Relaxed surfaces of KSiTe (Fm-3)

Miller indices refer to the conventional cell with roughly a = 20.2 Å. A slab's termination, or an adsorbate's site, needn't be the most stable one. Unless it was free, the lattice is the bulk crystal's, which may come from another functional.

A (100) slab (40 K, 40 Si and 40 Te atoms), relaxed in r2SCAN+rVV10:
120
Lattice="14.155 0 0 0 14.155 0 0 0 36.5847" pbc="T T F"
Te 12.678 1.477 7.837
Te 1.477 12.678 7.837
K 2.026 2.026 8.315
K 12.129 12.129 8.315
Te 9.402 0.041 9.871
Te 14.114 4.753 9.871
Te 0.041 9.402 9.871
Te 4.753 14.114 9.871
Si 13.309 0.846 10.123
Si 0.846 13.309 10.123
K 6.951 2.471 10.235
K 2.471 6.951 10.235
K 11.684 7.204 10.235
K 7.204 11.684 10.235
K 10.904 3.251 10.273
K 3.251 10.904 10.273
Te 3.886 3.886 11.163
Te 10.269 10.269 11.163
Si 2.742 0.003 11.34
Si 0.003 2.742 11.34
Si 14.152 11.413 11.34
Si 11.413 14.152 11.34
Si 2.24 2.24 12.064
Si 11.915 11.915 12.064
K 5.432 1.214 13.316
Si 11.064 1.382 13.279
Te 8.8 2.461 13.279
Si 12.773 3.091 13.279
K 1.214 5.432 13.316
Te 11.694 5.355 13.279
K 12.941 8.723 13.316
Te 2.461 8.8 13.279
Si 1.382 11.064 13.279
Te 5.355 11.694 13.279
Si 3.091 12.773 13.279
K 8.723 12.941 13.316
Si 2.232 2.232 14.481
Si 11.923 11.923 14.481
Si 11.408 0.004 15.225
Si 14.151 2.747 15.225
Si 0.004 11.408 15.225
Si 2.747 14.151 15.225
Te 3.894 3.894 15.331
Te 10.261 10.261 15.331
K 10.803 3.352 16.274
K 3.352 10.803 16.274
Si 13.302 0.853 16.442
K 7.074 2.643 16.425
K 2.643 7.074 16.425
K 11.512 7.081 16.425
K 7.081 11.512 16.425
Si 0.853 13.302 16.442
Te 9.379 0.004 16.668
Te 14.151 4.776 16.668
Te 0.004 9.379 16.668
Te 4.776 14.151 16.668
Te 8.526 5.629 17.793
Te 5.629 8.526 17.793
K 2.116 2.116 18.021
K 12.039 12.039 18.021
K 4.961 4.961 18.564
K 9.194 9.194 18.564
Te 12.706 1.449 18.792
Te 1.449 12.706 18.792
Te 7.082 2.301 19.917
Te 2.301 7.082 19.917
Te 11.854 7.073 19.917
Te 7.073 11.854 19.917
Si 7.93 6.225 20.143
Si 6.225 7.93 20.143
K 4.434 0.003 20.16
K 0.003 4.434 20.16
K 14.152 9.721 20.16
K 9.721 14.152 20.16
K 10.429 3.726 20.31
K 3.726 10.429 20.31
Te 3.184 3.184 21.253
Te 10.971 10.971 21.253
Si 7.081 4.33 21.359
Si 4.33 7.081 21.359
Si 9.825 7.074 21.359
Si 7.074 9.825 21.359
Si 4.845 4.845 22.104
Si 9.31 9.31 22.104
K 5.864 1.645 23.269
Te 9.539 1.723 23.305
Si 8.46 3.987 23.306
Te 12.432 4.616 23.305
Si 10.168 5.695 23.306
K 1.645 5.864 23.269
K 12.51 8.291 23.269
Si 3.987 8.46 23.306
Te 1.723 9.539 23.305
Si 5.695 10.168 23.306
Te 4.616 12.432 23.305
K 8.291 12.51 23.269
Si 4.838 4.838 24.521
Si 9.317 9.317 24.521
Si 7.074 4.336 25.245
Si 4.336 7.074 25.245
Si 9.819 7.081 25.245
Si 7.081 9.819 25.245
Te 3.192 3.192 25.422
Te 10.963 10.963 25.422
K 4.606 0.127 26.35
K 10.329 3.826 26.312
K 0.127 4.606 26.35
K 14.028 9.549 26.35
K 3.826 10.329 26.312
K 9.549 14.028 26.35
Si 7.924 6.231 26.462
Si 6.231 7.924 26.462
Te 7.119 2.325 26.714
Te 11.83 7.036 26.714
Te 2.325 7.119 26.714
Te 7.036 11.83 26.714
K 5.051 5.051 28.27
K 9.104 9.104 28.27
Te 8.555 5.6 28.748
Te 5.6 8.555 28.748

A (110) slab (40 K, 40 Si and 40 Te atoms), relaxed in r2SCAN+rVV10:
120
Lattice="14.155 0 0 0 20.0182 0 0 0 33.5665" pbc="T T F"
K 12.859 0 7.605
Te 2.373 0 7.921
Te 14.094 3.32 8.458
Te 14.094 16.699 8.458
Te 10.274 2.08 9.423
Te 10.274 17.938 9.423
K 3.163 2.987 9.579
K 3.163 17.032 9.579
Si 1.374 0 10.159
Si 14.145 1.937 10.492
Si 14.145 18.082 10.492
K 7.209 2.945 10.661
K 7.209 17.073 10.661
Te 5.364 0 10.788
K 12.213 4.75 10.903
K 12.213 15.268 10.903
Si 11.923 1.203 11.043
Si 11.923 18.815 11.043
Si 3.088 0 11.844
Te 1.478 5.471 11.771
Te 1.478 14.547 11.771
K 8.788 0 12.033
Si 0.867 3.15 12.389
Si 0.867 16.868 12.389
Si 2.768 1.939 13.222
Te 4.838 3.351 13.222
Te 4.838 16.667 13.222
Si 2.768 18.079 13.222
Si 11.432 1.953 13.265
Te 9.402 3.43 13.301
K 4.256 6.692 13.307
K 4.256 13.327 13.307
Te 9.402 16.589 13.301
Si 11.432 18.065 13.265
K 9.794 6.857 13.482
K 9.794 13.161 13.482
Si 13.33 3.16 14.113
Si 13.33 16.858 14.113
K 5.491 0 14.436
Si 11.077 0 14.649
Te 12.742 5.517 14.739
Te 12.742 14.501 14.739
Te 9.444 10.009 14.928
K 5.829 10.009 14.996
K 2.092 4.693 15.353
K 2.092 15.326 15.353
Si 2.27 1.209 15.468
Te 7.015 6.635 15.498
Te 7.015 13.383 15.498
Si 2.27 18.809 15.468
Te 8.826 0 15.742
K 7.077 3.121 15.887
K 7.077 16.897 15.887
Si 0.028 1.94 16.008
Si 0.028 18.078 16.008
Si 12.792 0 16.347
Te 3.151 7.962 16.412
Te 3.151 12.057 16.412
K 10.817 2.988 16.539
K 10.817 17.03 16.539
K 10.415 7.021 17.027
K 10.415 12.997 17.027
Te 3.927 2.047 17.154
Si 8.44 10.009 17.219
Te 3.927 17.971 17.154
Si 7.049 8.069 17.558
Si 7.049 11.949 17.558
K 0.001 6.888 17.68
K 0.001 13.13 17.68
Te 12.406 10.009 17.824
Te 0.063 3.374 18.068
Si 4.807 8.8 18.099
Si 4.807 11.218 18.099
Te 0.063 16.644 18.068
K 4.985 5.317 18.214
K 4.985 14.702 18.214
K 1.248 0 18.57
Te 11.788 0 18.639
Te 8.49 4.492 18.827
Te 8.49 15.526 18.827
Si 10.156 10.009 18.918
K 1.586 10.009 19.131
Si 7.902 6.849 19.453
Si 7.902 13.169 19.453
K 11.438 3.152 20.084
K 11.438 16.867 20.084
K 2.822 3.317 20.259
Te 11.831 6.58 20.266
Te 2.24 6.658 20.344
Si 4.309 8.07 20.345
Si 9.801 8.056 20.302
Si 4.309 11.948 20.345
Si 9.801 11.962 20.302
Te 2.24 13.36 20.344
Te 11.831 13.439 20.266
K 2.822 16.701 20.259
Si 6.211 6.859 21.178
Si 6.211 13.159 21.178
K 12.444 10.009 21.534
Si 3.989 10.009 21.723
Te 5.6 4.538 21.795
Te 5.6 15.48 21.795
Si 9.309 8.806 22.523
Si 9.309 11.212 22.523
K 9.02 5.259 22.663
K 9.02 14.759 22.663
Te 1.714 10.009 22.778
K 14.024 7.064 22.905
K 14.024 12.954 22.905
Si 7.088 8.072 23.075
Si 7.088 11.946 23.075
Si 5.704 10.009 23.408
K 3.915 7.022 23.987
K 3.915 12.996 23.987
Te 10.958 7.929 24.144
Te 10.958 12.089 24.144
Te 7.139 6.689 25.108
Te 7.139 13.329 25.108
Te 4.705 10.009 25.645
K 8.373 10.009 25.962
